Relaxed point defects in Rb2HgCl4 (I4/mmm)

Each is one defect in a periodic cell, named by the atoms that it adds and removes. Nearby atoms may have rearranged, and its site needn't be the most stable one. Unless it was free, the lattice is the bulk crystal's, which may come from another functional.

Ba in place of one Rb atom (BaCl32Hg8Rb15, charge +1), loosely relaxed in r2SCAN+rVV10:
56
Lattice="-10.5482 0 0 0 -10.5482 0 -5.2741 -5.2741 16.0177" pbc="T T T"
Cl -7.92 -5.28 0.012
Hg -5.274 -5.275 0.012
Cl -2.629 -5.276 0.002
Cl -10.547 -2.597 0.044
Cl -5.274 -2.628 0.022
Cl -7.953 -10.553 0.062
Cl -2.597 -10.549 0.058
Cl -10.551 -7.953 0.077
Rb -7.919 -7.931 2.211
Rb -2.632 -7.929 2.206
Rb -7.939 -2.624 2.208
Rb -2.611 -2.622 2.204
Cl -5.272 -10.534 2.592
Cl -10.552 -5.258 2.592
Cl -5.273 -5.289 2.617
Cl -10.558 -10.562 2.825
Cl -8.258 -8.263 5.416
Cl -2.27 -8.208 5.411
Cl -8.215 -2.261 5.413
Cl -2.317 -2.324 5.41
Rb -5.31 -10.567 5.75
Rb -10.574 -5.31 5.749
Rb -5.238 -5.247 5.731
Ba -10.552 -10.548 5.918
Cl -5.272 -7.922 7.68
Cl -7.923 -5.268 7.668
Cl -5.274 -2.617 7.744
Cl -2.618 -5.273 7.754
Hg -7.892 -7.887 8.019
Hg -2.655 -7.892 8.022
Hg -7.894 -2.651 8.021
Hg -2.653 -2.651 8.022
Cl -10.544 -13.119 8.135
Cl -13.125 -10.543 8.125
Cl -7.987 -10.544 8.2
Cl -10.549 -7.981 8.189
Rb -5.277 -5.273 10.12
Rb -5.256 -10.52 10.2
Rb -10.515 -5.256 10.199
Rb -10.591 -10.569 10.328
Cl -7.762 -13.403 10.583
Cl -13.339 -13.328 10.589
Cl -13.402 -7.77 10.586
Cl -7.714 -7.693 10.578
Cl -5.269 -5.256 13.332
Cl -5.271 -10.562 13.416
Cl -10.547 -10.525 13.441
Cl -10.547 -5.289 13.417
Rb -13.238 -13.23 13.829
Rb -7.864 -13.227 13.824
Rb -13.213 -7.881 13.826
Rb -7.885 -7.875 13.82
Cl -10.551 -13.194 16.011
Hg -5.275 -10.55 16.011
Hg -10.549 -5.275 16.011
Hg -5.275 -5.275 15.98

One Cl vacancy (Cl35Hg9Rb18), relaxed in r2SCAN+rVV10:
62
Lattice="-7.9112 -7.9112 -8.0089 -15.8223 0 -16.0177 15.8223 15.8223 0" pbc="T T T"
Cl -15.822 -4.664 -18.657
Cl -11.159 0 -18.657
Cl -5.535 5.535 -18.72
Rb -7.911 2.983 -18.321
Rb -2.983 7.911 -18.321
Rb -13.364 -2.459 -18.103
Cl -10.526 2.661 -16.159
Cl -2.661 10.526 -16.159
Hg -15.822 -5.287 -16.115
Hg -10.536 0 -16.115
Hg -5.287 5.287 -16.007
Cl -7.911 5.296 -15.859
Cl -5.296 7.911 -15.859
Cl -13.246 0 -15.482
Cl 0 13.246 -15.482
Rb -12.903 -2.92 -13.799
Rb -7.911 2.585 -13.846
Rb -2.92 2.92 -13.799
Rb -2.585 7.911 -13.846
Cl -10.16 0 -13.494
Cl -5.662 0 -13.494
Cl 0 5.662 -13.494
Cl 0 10.16 -13.494
Cl -10.6 -5.223 -13.311
Cl -5.223 5.223 -13.311
Cl -2.376 2.376 -10.711
Cl -7.911 -3.248 -10.649
Cl 3.248 7.911 -10.649
Rb -4.928 0 -10.312
Rb 0 4.928 -10.312
Rb 5.452 10.37 -10.094
Cl -7.911 0 -8.644
Cl 0 7.911 -8.644
Cl -5.25 -2.615 -8.151
Cl -5.25 2.615 -8.151
Cl -2.615 5.25 -8.151
Cl 2.615 5.25 -8.151
Cl 2.615 10.573 -8.151
Cl 5.25 13.207 -8.151
Hg -7.911 -2.625 -8.106
Hg 2.625 7.911 -8.106
Hg -2.625 -2.625 -7.998
Hg -2.625 2.625 -7.998
Hg 2.625 2.625 -7.998
Cl -2.615 0 -7.851
Cl 0 2.615 -7.851
Hg 7.911 7.911 -7.901
Cl 5.335 7.911 -7.473
Cl 7.911 10.487 -7.473
Rb -4.991 -4.991 -5.79
Rb -5.326 0 -5.837
Rb 4.991 4.991 -5.79
Rb 0 5.326 -5.837
Rb 0 0 -5.715
Cl -2.688 -2.688 -5.302
Cl 2.688 2.688 -5.302
Cl 5.535 5.535 -2.702
Cl 10.287 10.287 -2.702
Cl 0 0 -2.523
Rb 2.459 2.459 -2.086
Rb 7.911 7.911 -2.076
Rb 13.364 13.364 -2.086
